Relaxed structures from a DFT study of the reaction Si-H + H2 → Si-H + H2 of one molecule with one Si-H bond in hydrogenated amorphous silicon carbonitride (SiCN:H) with 39% H (modelled as Si36N22C28H54)

They can include metastable forms, forms that only their symmetry keeps from distorting, and reference structures, such as a clean host or a free molecule. Many lattices were held, and may come from another functional. Learned potentials proposed many of the starting structures, and made any amorphous part.

A cell of the film with the gas or its products, at a minimum along the reaction's path (28 C, 56 H, 22 N and 36 Si atoms), relaxed in r2SCAN+rVV10:
142
Lattice="11.2074 -0.1609 0 -0.1613 11.5685 -0.4409 -0.002 -0.445 11.0987" pbc="T T T"
C 5.535 8.341 -0.207
C 0.992 7.954 -0.123
Si 3.716 2.142 0.031
N 8.135 6.81 0.183
H 0.074 8.484 0.17
N 3.342 3.83 0.276
N 6.516 10.955 0.299
C 5.621 2.377 0.382
Si 7.485 5.232 0.499
Si 4.674 6.833 0.46
H 10.041 10.575 0.728
H 6.232 0.289 0.769
N 5.744 5.441 0.762
H 1.529 7.637 0.765
N 9.033 10.543 0.849
Si 2.832 11.029 0.894
H 8.578 7.272 0.973
Si 4.888 3.98 1.12
Si 5.774 9.64 1.058
H 5.909 1.801 1.271
N 3.173 1.195 1.374
H 0.611 11.279 1.462
H 9.264 3.946 1.569
N 4.26 10.223 1.712
H 3.042 8.052 1.792
H 0.327 2.224 1.949
C 8.384 4.47 1.959
C 3.689 7.196 1.979
C 1.388 10.749 2.02
N 7.032 9.089 2.093
H 1.093 9.695 2.107
H 3.062 6.324 2.195
Si 8.534 9.87 2.406
H 7.765 3.726 2.48
H 0.289 4.752 2.637
H 6.873 8.237 2.627
H 8.728 5.189 2.707
H 9.492 8.771 2.727
H 10.414 10.976 2.655
C 4.284 3.609 2.82
H 4.283 7.431 2.858
Si 3.458 1.93 2.983
H 3.588 4.413 3.088
H 5.712 1.23 3.367
Si 0.433 2.534 3.402
Si 4.433 10.72 3.384
N 0.476 4.253 3.501
H 5.07 3.602 3.577
C 4.759 0.956 3.839
H 1.236 7.223 3.831
H 5.714 7.494 3.891
H 9.383 2.135 4.02
H 7.178 5.73 3.954
N 8.451 10.846 3.951
C 1.967 1.756 4.146
H 6.54 5.36 4.054
Si 1.731 -0.165 4.215
H 3.816 6.106 4.211
N 10.268 1.692 4.269
N 5.785 10.09 4.344
N 2.944 10.515 4.301
Si 10.198 -0.039 4.394
H 7.136 1.909 4.712
C 1.299 6.832 4.858
N 0.207 11.149 4.882
H 5.021 4.668 4.982
Si 0.523 5.12 4.992
Si 5.7 8.471 4.999
H 9.395 5.777 5.065
Si 7.096 11.083 5.054
Si 3.119 6.793 5.296
H 8.152 8.196 5.335
H 0.738 7.534 5.49
C 6.832 1.362 5.615
Si 4.973 1.273 5.654
C 10.019 5.141 5.707
H 9.539 4.159 5.781
C 4.005 8.382 5.835
Si 2.193 2.54 5.904
Si 3.374 10.171 5.936
N 1.527 4.157 6.025
H 7.248 4.524 6.001
C 7.289 7.954 5.972
H 7.23 6.862 6.073
Si 4.834 4.37 6.413
C 4 2.636 6.492
H 9.496 1.896 6.575
H 10.022 5.59 6.707
N 4.655 -0.095 6.761
C 6.68 4.151 6.864
C 3.649 5.813 6.906
C 7.276 10.659 6.945
Si 0.722 -0.121 7.037
H 0.158 2.169 6.955
Si 7.208 2.349 7.145
C 1.114 1.68 7.191
C 2.04 10.426 7.211
Si 2.039 5.022 7.449
H 1.594 9.439 7.369
C 8.962 1.872 7.532
Si 4.173 7.511 7.458
H 10.116 9.72 7.45
Si 7.172 8.871 7.596
H 6.973 4.788 7.705
H 1.062 6.12 7.703
C 10.312 10.779 7.677
Si 5.835 -0.176 8.046
N 5.658 8.137 8.08
Si 8.819 0.126 8.252
Si 4.434 2.267 8.311
H 9.512 2.485 8.255
C 6.132 1.589 8.482
H 10.747 10.768 8.692
N 2.027 3.965 8.84
N 3.258 8.124 8.846
H 0.689 8.772 8.795
Si 2.943 11.027 8.82
Si 1.573 2.266 8.885
N 4.647 3.857 8.968
C 4.76 10.593 9.028
H 7.754 4.074 9.248
H 6.935 6.255 9.179
H 5.57 4.092 9.319
H 9.118 8.604 9.252
C 3.127 1.323 9.4
Si 4.801 8.784 9.425
C 8.042 8.828 9.352
H 3.319 6.623 9.711
Si 1.824 8.611 9.731
H 0.456 2.067 9.854
Si 3.311 4.326 9.949
C 8.361 0.457 10.09
Si 6.974 1.864 10.137
C 7.855 3.561 10.21
Si 7.216 7.329 10.167
H 5.145 -0.346 10.333
H 8.939 3.387 10.3
N 2.358 10.178 10.332
N 3.484 5.91 10.424
H 0.677 6.605 10.438
H 9.27 0.928 10.509
Si 7.997 10.388 10.563

A cell of the film with the gas or its products, at a minimum along the reaction's path (28 C, 56 H, 22 N and 36 Si atoms), relaxed in r2SCAN+rVV10:
142
Lattice="11.2074 -0.1609 0 -0.1613 11.5685 -0.4409 -0.002 -0.445 11.0987" pbc="T T T"
C 5.534 8.34 -0.207
C 0.991 7.954 -0.124
Si 3.716 2.141 0.03
N 8.136 6.809 0.185
H 0.075 8.486 0.172
N 3.343 3.83 0.274
N 6.511 10.953 0.29
C 5.622 2.378 0.382
Si 7.484 5.232 0.501
Si 4.672 6.833 0.458
H 10.037 10.594 0.731
H 6.233 0.29 0.771
N 5.742 5.441 0.761
H 1.528 7.632 0.763
N 9.029 10.549 0.851
Si 2.831 11.03 0.894
H 8.572 7.274 0.978
Si 4.886 3.98 1.119
Si 5.773 9.64 1.056
H 5.909 1.802 1.272
N 3.174 1.195 1.373
H 0.61 11.282 1.465
H 9.233 3.91 1.595
N 4.26 10.223 1.711
H 3.042 8.053 1.795
H 0.334 2.224 1.944
C 8.37 4.472 1.971
C 3.688 7.195 1.977
C 1.388 10.75 2.021
N 7.032 9.092 2.092
H 1.091 9.696 2.107
H 3.059 6.324 2.193
Si 8.536 9.87 2.407
H 7.733 3.768 2.52
H 0.282 4.746 2.634
H 6.872 8.244 2.631
H 8.738 5.206 2.692
H 9.49 8.767 2.724
H 10.412 10.95 2.66
C 4.277 3.611 2.82
H 4.284 7.427 2.856
Si 3.459 1.929 2.983
H 3.572 4.411 3.077
H 5.715 1.231 3.367
Si 0.436 2.53 3.398
Si 4.434 10.72 3.384
N 0.478 4.249 3.497
H 5.058 3.616 3.582
C 4.761 0.956 3.838
H 1.243 7.218 3.823
H 5.716 7.49 3.894
H 9.384 2.116 3.995
H 6.54 5.498 4.025
N 8.452 10.841 3.957
C 1.969 1.755 4.146
H 7.272 5.619 4.073
Si 1.733 -0.165 4.215
H 3.822 6.11 4.211
N 10.27 1.682 4.255
N 5.785 10.089 4.344
N 2.946 10.515 4.301
Si 10.2 -0.048 4.394
H 7.138 1.909 4.714
C 1.302 6.831 4.852
N 0.21 11.147 4.882
H 5.023 4.667 4.982
Si 0.525 5.119 4.986
H 9.405 5.785 5.042
Si 5.701 8.471 5.001
Si 7.096 11.082 5.056
Si 3.121 6.794 5.294
H 8.153 8.197 5.336
H 0.737 7.533 5.48
C 6.832 1.362 5.615
Si 4.974 1.273 5.654
C 10.017 5.146 5.691
H 9.531 4.167 5.762
C 4.005 8.382 5.836
Si 2.193 2.539 5.904
Si 3.375 10.172 5.936
N 1.525 4.156 6.023
H 7.245 4.524 6.003
C 7.29 7.955 5.974
H 7.231 6.863 6.076
Si 4.833 4.37 6.412
C 3.999 2.636 6.491
H 9.494 1.896 6.573
H 10.014 5.598 6.691
N 4.656 -0.095 6.76
C 6.679 4.151 6.867
C 3.647 5.813 6.905
C 7.275 10.659 6.947
Si 0.723 -0.122 7.037
H 0.157 2.167 6.956
Si 7.208 2.349 7.145
C 1.113 1.679 7.191
C 2.041 10.426 7.211
Si 2.037 5.021 7.447
H 1.595 9.439 7.369
H 10.115 9.72 7.448
C 8.962 1.872 7.532
Si 4.172 7.51 7.458
Si 7.172 8.871 7.598
H 6.971 4.788 7.708
H 1.059 6.119 7.7
C 10.312 10.779 7.676
Si 5.835 -0.175 8.047
N 5.658 8.136 8.08
Si 8.819 0.126 8.251
Si 4.434 2.267 8.31
H 9.513 2.485 8.254
C 6.132 1.59 8.483
H 10.746 10.766 8.691
N 2.026 3.964 8.839
N 3.257 8.124 8.846
H 0.689 8.772 8.794
Si 2.942 11.026 8.82
Si 1.573 2.265 8.884
N 4.646 3.858 8.965
C 4.759 10.593 9.027
H 6.937 6.253 9.18
H 5.568 4.093 9.317
H 7.77 4.073 9.25
H 9.119 8.604 9.253
C 3.127 1.323 9.4
Si 4.801 8.784 9.424
C 8.043 8.827 9.353
H 3.317 6.623 9.709
Si 1.824 8.611 9.731
H 0.455 2.063 9.852
Si 3.31 4.326 9.947
C 8.362 0.457 10.09
Si 6.976 1.865 10.138
C 7.86 3.56 10.214
Si 7.216 7.328 10.168
H 5.145 -0.348 10.332
H 8.943 3.384 10.314
N 2.358 10.178 10.332
N 3.482 5.909 10.423
H 0.671 6.608 10.434
H 9.27 0.927 10.51
Si 7.995 10.388 10.562

A cell of the film with the gas or its products, at a minimum along the reaction's path (28 C, 56 H, 22 N and 36 Si atoms), relaxed in r2SCAN+rVV10:
142
Lattice="11.5693 0.2679 -0.4327 0.2692 11.4984 0.0281 -0.4302 0.0328 11.6362" pbc="T T T"
H 5.516 7.922 -0.152
C 7.86 11.139 0.121
Si 8.804 1.054 0.322
H 8.258 3.468 0.291
C 5.361 6.96 0.347
N 4.947 3.053 0.403
H 0.385 3.526 0.576
H 0.471 5.426 0.604
H 11.404 8.523 0.728
H 3.549 9.805 0.713
C 0.172 2.481 0.787
C 8.002 2.663 0.998
Si 3.4 3.742 0.957
Si 3.657 6.853 1.09
H 6.12 6.859 1.13
C 0.717 8.905 1.136
H 4.77 10.885 1.086
C 5.038 0.32 1.247
Si 1.753 1.572 1.199
H 11.007 2.772 1.157
Si 0.336 10.735 1.203
H 8.54 7.63 1.256
C 10.156 0.358 1.562
Si 6.262 3.145 1.568
H 8.957 8.019 1.739
Si 6.965 11.086 1.823
H 10.699 1.252 1.901
H 8.569 2.915 1.913
H 6.417 4.577 1.948
N 1.772 11.483 1.853
C 3.345 5.259 1.974
C 2.89 2.468 2.282
H 4.046 8.977 2.32
H 11.547 6.92 2.429
C 3.451 8.075 2.506
Si 4.297 1.307 2.615
H 4.262 5.11 2.572
Si 1.638 8.492 2.72
N 6.262 9.837 2.858
N 7.775 0.422 2.973
N 5.705 2.272 2.987
H 6.845 9.038 3.112
Si 9.671 11.321 3.237
H 9.624 9.834 3.31
Si 2.099 5.524 3.442
C 0.893 6.937 3.391
Si 2.102 11.374 3.533
H 5.614 6.795 3.678
N 1.444 9.819 3.831
C 3.635 0.129 3.921
Si 2.071 2.699 3.919
N 1.123 4.15 3.92
Si 6.859 1.483 4.007
N 1.024 1.303 4.149
Si 4.28 7.36 4.054
H 7.305 3.659 4.283
Si 5.327 10.42 4.256
H 0.618 7.068 4.447
N 7.711 2.806 4.668
H 10.749 5.758 4.695
N 3.32 5.955 4.663
N 10.255 0.269 4.776
H 1.164 9.533 4.757
Si 11.36 1.621 4.913
N 10.484 3.124 4.927
H 5.431 4.452 4.99
C 5.896 0.419 5.177
C 4.731 8.841 5.184
Si -0.035 4.253 5.258
H 9.537 8.669 5.281
Si 4.148 1.103 5.479
C 3.212 2.812 5.455
Si 4.047 4.573 5.516
H 8.553 5.627 5.55
Si 8.942 3.17 5.803
H 3.853 9.138 5.777
H 5.495 8.502 5.902
H 8.333 9.806 5.908
H 6.498 0.258 6.079
C 9.319 9.364 6.099
H 1.518 10.18 6.245
Si 10.645 10.669 6.243
H 0.784 8.556 6.33
C 8.645 4.918 6.381
N 0.923 4.246 6.704
N 0.723 1.483 6.814
H 1.478 5.094 6.836
C 0.782 9.561 6.778
Si 1.891 2.814 6.888
H 7.705 4.946 6.946
N 3.801 0.326 6.969
H 9.444 5.274 7.042
H 9.257 8.78 7.024
H 4.497 10.898 7.029
N 8.517 2.141 7.194
N 4.053 4.978 7.195
H 7.556 2.485 7.34
H 4.162 5.952 7.459
C 10.62 11.541 7.932
H 5.485 2.94 7.987
H 7.176 11.04 7.976
H 2.877 8.684 8.324
Si 0.32 0.878 8.368
Si 8.799 0.963 8.435
Si 4.305 3.767 8.402
Si 1.657 9.543 8.426
Si 3.284 0.818 8.518
C 2.802 2.653 8.501
H 0.72 6.104 8.736
H 11.227 5.045 8.808
N 7.744 11.371 8.751
C 2.041 11.303 8.912
H 10.848 6.732 9.248
H 9.266 8.655 9.2
H 5.566 1.152 9.342
N 0.175 2.206 9.546
C 0.086 5.737 9.549
Si 10.897 10.393 9.456
H 4.636 4.437 9.674
N 0.61 8.924 9.694
C 4.659 0.742 9.793
H 6.649 9.316 9.877
C 9.396 9.406 9.995
H 5.156 11.181 10.02
Si 1.772 2.732 10.072
H 8.505 2.698 10.101
Si 7.766 10.273 10.134
C 8.984 1.711 10.193
Si 10.786 1.872 10.459
H 3.568 9.498 10.659
Si 1.898 11.304 10.742
H 9.658 8.843 10.896
N 1.991 4.11 11.135
Si 1.039 5.568 11.127
C 0.035 11.328 11.107
H 5.086 6.195 11.248
H 6.336 0.226 11.254
C 2.301 1.416 11.276
Si 1.358 8.557 11.256
C 2.747 9.765 11.335
Si 4.138 1.436 11.454
N 1.995 6.968 11.462

A cell of the film with the gas or its products, at a minimum along the reaction's path (28 C, 56 H, 22 N and 36 Si atoms), relaxed in r2SCAN+rVV10:
142
Lattice="11.5693 0.2679 -0.4327 0.2692 11.4984 0.0281 -0.4302 0.0328 11.6362" pbc="T T T"
H 5.519 7.938 -0.174
C 7.866 11.149 0.102
Si 8.808 1.067 0.301
H 8.26 3.48 0.266
C 5.37 6.978 0.33
N 4.951 3.066 0.382
H 0.39 3.539 0.553
H 0.475 5.442 0.581
H 11.41 8.537 0.708
H 3.554 9.82 0.694
C 0.176 2.494 0.765
Si 3.405 3.755 0.936
C 8.005 2.676 0.975
H 11.011 2.786 1.135
Si 3.666 6.867 1.071
H 6.134 6.886 1.109
C 0.723 8.919 1.115
H 4.777 10.898 1.065
C 5.043 0.334 1.227
Si 1.757 1.586 1.178
Si 0.341 10.749 1.183
C 10.161 0.372 1.541
Si 6.266 3.159 1.546
Si 6.971 11.102 1.804
N 1.777 11.496 1.832
H 10.703 1.267 1.879
H 8.573 2.929 1.889
H 6.42 4.59 1.928
C 3.351 5.272 1.955
C 2.895 2.481 2.261
H 4.052 8.991 2.301
H 11.553 6.934 2.406
C 3.456 8.089 2.486
Si 4.302 1.32 2.595
H 4.267 5.121 2.554
H 8.607 7.146 2.733
Si 1.643 8.506 2.699
N 6.27 9.851 2.84
N 7.78 0.44 2.953
N 5.709 2.287 2.966
H 8.101 6.724 3.083
H 6.861 9.06 3.101
Si 9.675 11.334 3.215
H 9.623 9.846 3.282
Si 2.104 5.537 3.421
C 0.898 6.951 3.37
Si 2.107 11.388 3.512
H 5.614 6.805 3.661
N 1.448 9.833 3.811
C 3.641 0.142 3.9
Si 2.075 2.712 3.899
N 1.127 4.163 3.9
Si 6.864 1.499 3.987
Si 4.282 7.374 4.036
N 1.028 1.316 4.129
Si 5.333 10.434 4.236
H 7.306 3.677 4.265
H 0.62 7.08 4.426
N 7.713 2.824 4.649
N 3.322 5.969 4.645
H 10.754 5.771 4.675
H 1.16 9.55 4.735
N 10.261 0.279 4.755
Si 11.364 1.633 4.892
N 10.487 3.135 4.906
H 5.434 4.469 4.968
C 5.901 0.435 5.157
Si -0.031 4.266 5.237
H 9.534 8.697 5.237
C 4.737 8.855 5.165
C 3.216 2.826 5.434
Si 4.152 1.117 5.459
Si 4.05 4.587 5.496
H 8.58 5.648 5.555
Si 8.947 3.182 5.784
H 3.86 9.153 5.76
H 5.503 8.514 5.881
H 8.337 9.806 5.924
H 6.503 0.274 6.059
C 9.331 9.368 6.079
H 1.527 10.189 6.225
Si 10.652 10.68 6.222
H 0.791 8.567 6.311
C 8.658 4.927 6.376
N 0.926 4.258 6.683
N 0.728 1.495 6.793
H 1.479 5.107 6.817
C 0.789 9.572 6.758
N 3.806 0.339 6.949
Si 1.895 2.826 6.868
H 7.714 4.955 6.936
H 9.456 5.266 7.047
H 9.299 8.76 6.989
H 4.506 10.913 7.009
N 8.518 2.145 7.167
N 4.059 4.991 7.175
H 7.552 2.477 7.303
H 4.167 5.965 7.441
C 10.626 11.551 7.911
H 5.488 2.95 7.961
H 7.181 11.05 7.956
Si 0.325 0.889 8.347
H 2.884 8.696 8.306
Si 8.804 0.974 8.414
Si 4.311 3.777 8.38
Si 1.664 9.555 8.406
Si 3.289 0.83 8.498
C 2.807 2.666 8.481
H 0.731 6.124 8.716
N 7.748 11.382 8.731
H 11.243 5.059 8.782
C 2.046 11.315 8.892
H 10.854 6.744 9.225
H 9.268 8.671 9.173
H 5.571 1.166 9.322
Si 10.903 10.404 9.436
N 0.18 2.218 9.524
C 0.096 5.752 9.526
H 4.646 4.445 9.653
N 0.616 8.937 9.675
C 4.664 0.755 9.773
H 6.653 9.328 9.857
C 9.4 9.417 9.973
H 5.162 11.194 9.999
Si 1.777 2.745 10.051
H 8.509 2.71 10.078
Si 7.771 10.284 10.114
C 8.989 1.723 10.171
Si 10.79 1.884 10.437
H 3.574 9.513 10.64
Si 1.903 11.317 10.722
H 9.664 8.849 10.87
N 1.996 4.124 11.115
Si 1.046 5.583 11.106
C 0.04 11.34 11.086
H 6.34 0.234 11.235
H 5.099 6.211 11.233
Si 1.365 8.57 11.236
C 2.305 1.429 11.255
C 2.753 9.779 11.316
Si 4.142 1.449 11.434
N 2.003 6.982 11.443

A cell of the film after the reaction, with the volatile product taken out (28 C, 54 H, 22 N and 36 Si atoms), relaxed in r2SCAN+rVV10:
140
Lattice="11.5693 0.2679 -0.4327 0.2692 11.4984 0.0281 -0.4302 0.0328 11.6362" pbc="T T T"
H 5.519 7.938 -0.174
C 7.866 11.149 0.102
Si 8.808 1.067 0.301
H 8.26 3.48 0.266
C 5.37 6.978 0.33
N 4.951 3.066 0.382
H 0.39 3.539 0.553
H 0.475 5.442 0.581
H 11.41 8.537 0.708
H 3.554 9.82 0.694
C 0.176 2.494 0.765
Si 3.405 3.755 0.936
C 8.005 2.676 0.975
H 11.011 2.786 1.135
Si 3.666 6.867 1.071
H 6.134 6.886 1.109
C 0.723 8.919 1.115
H 4.777 10.898 1.065
C 5.043 0.334 1.227
Si 1.757 1.586 1.178
Si 0.341 10.749 1.183
C 10.161 0.372 1.541
Si 6.266 3.159 1.546
Si 6.971 11.102 1.804
N 1.777 11.496 1.832
H 10.703 1.267 1.879
H 8.573 2.929 1.889
H 6.42 4.59 1.928
C 3.351 5.272 1.955
C 2.895 2.481 2.261
H 4.052 8.991 2.301
H 11.553 6.934 2.406
C 3.456 8.089 2.486
Si 4.302 1.32 2.595
H 4.267 5.121 2.554
Si 1.643 8.506 2.699
N 6.27 9.851 2.84
N 7.78 0.44 2.953
N 5.709 2.287 2.966
H 6.861 9.06 3.101
Si 9.675 11.334 3.215
H 9.623 9.846 3.282
Si 2.104 5.537 3.421
C 0.898 6.951 3.37
Si 2.107 11.388 3.512
H 5.614 6.805 3.661
N 1.448 9.833 3.811
C 3.641 0.142 3.9
Si 2.075 2.712 3.899
N 1.127 4.163 3.9
Si 6.864 1.499 3.987
Si 4.282 7.374 4.036
N 1.028 1.316 4.129
Si 5.333 10.434 4.236
H 7.306 3.677 4.265
H 0.62 7.08 4.426
N 7.713 2.824 4.649
N 3.322 5.969 4.645
H 10.754 5.771 4.675
H 1.16 9.55 4.735
N 10.261 0.279 4.755
Si 11.364 1.633 4.892
N 10.487 3.135 4.906
H 5.434 4.469 4.968
C 5.901 0.435 5.157
Si -0.031 4.266 5.237
H 9.534 8.697 5.237
C 4.737 8.855 5.165
C 3.216 2.826 5.434
Si 4.152 1.117 5.459
Si 4.05 4.587 5.496
H 8.58 5.648 5.555
Si 8.947 3.182 5.784
H 3.86 9.153 5.76
H 5.503 8.514 5.881
H 8.337 9.806 5.924
H 6.503 0.274 6.059
C 9.331 9.368 6.079
H 1.527 10.189 6.225
Si 10.652 10.68 6.222
H 0.791 8.567 6.311
C 8.658 4.927 6.376
N 0.926 4.258 6.683
N 0.728 1.495 6.793
H 1.479 5.107 6.817
C 0.789 9.572 6.758
N 3.806 0.339 6.949
Si 1.895 2.826 6.868
H 7.714 4.955 6.936
H 9.456 5.266 7.047
H 9.299 8.76 6.989
H 4.506 10.913 7.009
N 8.518 2.145 7.167
N 4.059 4.991 7.175
H 7.552 2.477 7.303
H 4.167 5.965 7.441
C 10.626 11.551 7.911
H 5.488 2.95 7.961
H 7.181 11.05 7.956
Si 0.325 0.889 8.347
H 2.884 8.696 8.306
Si 8.804 0.974 8.414
Si 4.311 3.777 8.38
Si 1.664 9.555 8.406
Si 3.289 0.83 8.498
C 2.807 2.666 8.481
H 0.731 6.124 8.716
N 7.748 11.382 8.731
H 11.243 5.059 8.782
C 2.046 11.315 8.892
H 10.854 6.744 9.225
H 9.268 8.671 9.173
H 5.571 1.166 9.322
Si 10.903 10.404 9.436
N 0.18 2.218 9.524
C 0.096 5.752 9.526
H 4.646 4.445 9.653
N 0.616 8.937 9.675
C 4.664 0.755 9.773
H 6.653 9.328 9.857
C 9.4 9.417 9.973
H 5.162 11.194 9.999
Si 1.777 2.745 10.051
H 8.509 2.71 10.078
Si 7.771 10.284 10.114
C 8.989 1.723 10.171
Si 10.79 1.884 10.437
H 3.574 9.513 10.64
Si 1.903 11.317 10.722
H 9.664 8.849 10.87
N 1.996 4.124 11.115
Si 1.046 5.583 11.106
C 0.04 11.34 11.086
H 6.34 0.234 11.235
H 5.099 6.211 11.233
Si 1.365 8.57 11.236
C 2.305 1.429 11.255
C 2.753 9.779 11.316
Si 4.142 1.449 11.434
N 2.003 6.982 11.443

A cell of the film after the reaction, with the volatile product taken out (28 C, 54 H, 22 N and 36 Si atoms), relaxed in r2SCAN+rVV10:
140
Lattice="11.5693 0.2679 -0.4327 0.2692 11.4984 0.0281 -0.4302 0.0328 11.6362" pbc="T T T"
C 7.86 11.147 0.101
Si 8.803 1.064 0.3
H 8.258 3.478 0.267
C 5.361 6.971 0.321
N 4.946 3.064 0.38
H 0.441 5.445 0.523
H 0.386 3.538 0.55
H 11.405 8.534 0.707
H 3.549 9.819 0.693
C 0.171 2.493 0.764
Si 3.399 3.753 0.933
C 8 2.673 0.975
H 11.006 2.785 1.134
Si 3.66 6.863 1.07
H 6.131 6.901 1.096
C 0.718 8.917 1.115
H 4.771 10.896 1.063
C 5.037 0.332 1.225
Si 1.751 1.584 1.177
Si 0.336 10.747 1.182
C 10.155 0.369 1.541
Si 6.261 3.157 1.544
Si 6.965 11.101 1.802
N 1.772 11.494 1.831
H 10.697 1.264 1.879
H 8.567 2.924 1.89
H 6.415 4.588 1.923
C 3.345 5.269 1.953
C 2.889 2.479 2.259
H 4.047 8.988 2.299
H 11.548 6.931 2.401
C 3.451 8.086 2.485
Si 4.297 1.318 2.593
H 4.261 5.117 2.551
Si 1.638 8.502 2.698
N 6.263 9.85 2.838
N 7.774 0.437 2.952
N 5.704 2.285 2.965
H 6.855 9.062 3.103
Si 9.669 11.329 3.214
H 9.615 9.841 3.28
Si 2.099 5.534 3.419
C 0.892 6.947 3.366
Si 2.102 11.384 3.51
H 5.612 6.805 3.657
N 1.444 9.829 3.81
C 3.635 0.14 3.898
Si 2.07 2.708 3.896
N 1.122 4.159 3.895
Si 6.858 1.497 3.985
Si 4.279 7.371 4.033
N 1.023 1.312 4.127
Si 5.327 10.432 4.235
H 7.298 3.675 4.268
H 0.613 7.075 4.421
N 7.706 2.821 4.649
N 3.318 5.965 4.641
H 10.745 5.763 4.668
H 1.153 9.547 4.733
N 10.256 0.273 4.753
Si 11.359 1.627 4.889
N 10.481 3.128 4.901
H 5.428 4.463 4.967
C 5.895 0.432 5.156
Si -0.039 4.259 5.231
H 9.525 8.689 5.248
C 4.73 8.852 5.163
C 3.21 2.822 5.432
Si 4.147 1.114 5.457
Si 4.044 4.583 5.493
H 8.58 5.644 5.566
Si 8.943 3.175 5.782
H 3.852 9.15 5.755
H 5.494 8.514 5.881
H 8.33 9.812 5.918
H 6.497 0.272 6.058
C 9.32 9.369 6.082
H 1.52 10.181 6.223
Si 10.645 10.676 6.222
H 0.783 8.56 6.315
C 8.664 4.918 6.383
N 0.918 4.25 6.677
N 0.722 1.489 6.79
H 1.466 5.101 6.818
C 0.782 9.566 6.758
N 3.799 0.336 6.947
Si 1.889 2.821 6.864
H 7.727 4.948 6.953
H 9.471 5.248 7.048
H 9.278 8.771 6.998
H 4.495 10.908 7.006
N 8.514 2.14 7.167
N 4.052 4.988 7.173
H 7.552 2.482 7.309
H 4.172 5.961 7.437
C 10.62 11.547 7.911
H 5.481 2.946 7.958
H 7.17 11.05 7.956
Si 0.319 0.886 8.346
H 2.877 8.693 8.306
Si 8.798 0.969 8.413
Si 4.304 3.774 8.377
Si 1.657 9.552 8.407
Si 3.283 0.828 8.496
C 2.8 2.663 8.478
H 11.328 5.074 8.685
H 0.819 6.166 8.697
N 7.743 11.377 8.73
C 2.04 11.313 8.891
H 10.898 6.743 9.146
H 9.265 8.663 9.181
H 5.564 1.164 9.32
Si 10.897 10.402 9.437
N 0.173 2.217 9.521
C 0.154 5.765 9.468
H 4.641 4.441 9.65
N 0.61 8.935 9.676
C 4.658 0.752 9.77
H 6.647 9.324 9.857
Si 1.77 2.742 10.048
C 9.395 9.414 9.976
H 5.156 11.192 9.997
H 8.501 2.706 10.077
Si 7.764 10.28 10.113
C 8.982 1.72 10.17
Si 10.784 1.884 10.435
H 3.568 9.511 10.639
Si 1.897 11.315 10.721
H 9.658 8.851 10.878
N 1.991 4.121 11.111
Si 1.047 5.584 11.08
C 0.034 11.339 11.085
H 6.334 0.232 11.233
H 5.09 6.19 11.239
Si 1.36 8.569 11.237
C 2.299 1.427 11.253
C 2.748 9.778 11.315
Si 4.136 1.447 11.432
N 1.997 6.98 11.443
H 5.069 7.954 11.43
